Relaxed crystal structures

LaAgTiO4 (P4/nmm), relaxed in r2SCAN:
{"group": "P4/nmm", "origin": 2, "cell": {"a": 3.717, "c": 13.532}, "sites": [["Ag", "2c", 0.25, 0.25, 0.0759], ["La", "2c", 0.25, 0.25, 0.3923], ["Ti", "2c", 0.25, 0.25, 0.7739], ["O", "2c", 0.25, 0.25, 0.5692], ["O", "2c", 0.25, 0.25, 0.9046], ["O", "4f", 0.75, 0.25, 0.2649]]}

LaAgTiO4 (P4/nmm), relaxed in HSEsol:
{"group": "P4/nmm", "origin": 2, "cell": {"a": 3.683, "c": 13.356}, "sites": [["Ag", "2c", 0.25, 0.25, 0.0763], ["La", "2c", 0.25, 0.25, 0.3921], ["Ti", "2c", 0.25, 0.25, 0.7733], ["O", "2c", 0.25, 0.25, 0.5701], ["O", "2c", 0.25, 0.25, 0.9042], ["O", "4f", 0.75, 0.25, 0.2654]]}

Na3La9O3(BO3)8 (P-62m), relaxed in r2SCAN:
{"group": "P-62m", "cell": {"a": 8.901, "c": 8.697}, "sites": [["Na", "3f", 0.3342, 0, 0], ["La", "3g", 0.2832, 0, 0.5], ["La", "6i", 0.652, 0, 0.2331], ["B", "2c", "1/3", "2/3", 0], ["B", "2e", 0, 0, 0.2081], ["B", "4h", "1/3", "2/3", 0.3227], ["O", "3g", 0.7427, 0, 0.5], ["O", "6i", 0.1552, 0, 0.2106], ["O", "6j", 0.1833, 0.6781, 0], ["O", "12l", 0.1794, 0.5134, 0.3169]]}

La2MgO2Se2 (P-4m2), relaxed in r2SCAN:
{"group": "P-4m2", "cell": {"a": 4.05, "c": 9.328}, "sites": [["La", "2g", 0, 0.5, 0.3675], ["Mg", "1a", 0, 0, 0], ["O", "1c", 0.5, 0.5, 0.5], ["O", "1d", 0, 0, 0.5], ["Se", "2g", 0, 0.5, 0.825]]}

La2MgO2Se2 (Ibam), relaxed in r2SCAN:
{"group": "Ibam", "cell": {"a": 5.736, "b": 18.323, "c": 5.916}, "sites": [["Mg", "4a", 0, 0, 0.25], ["Se", "8j", 0.2332, 0.0877, 0], ["La", "8j", 0.7525, 0.1843, 0], ["O", "8g", 0, 0.252, 0.25]]}
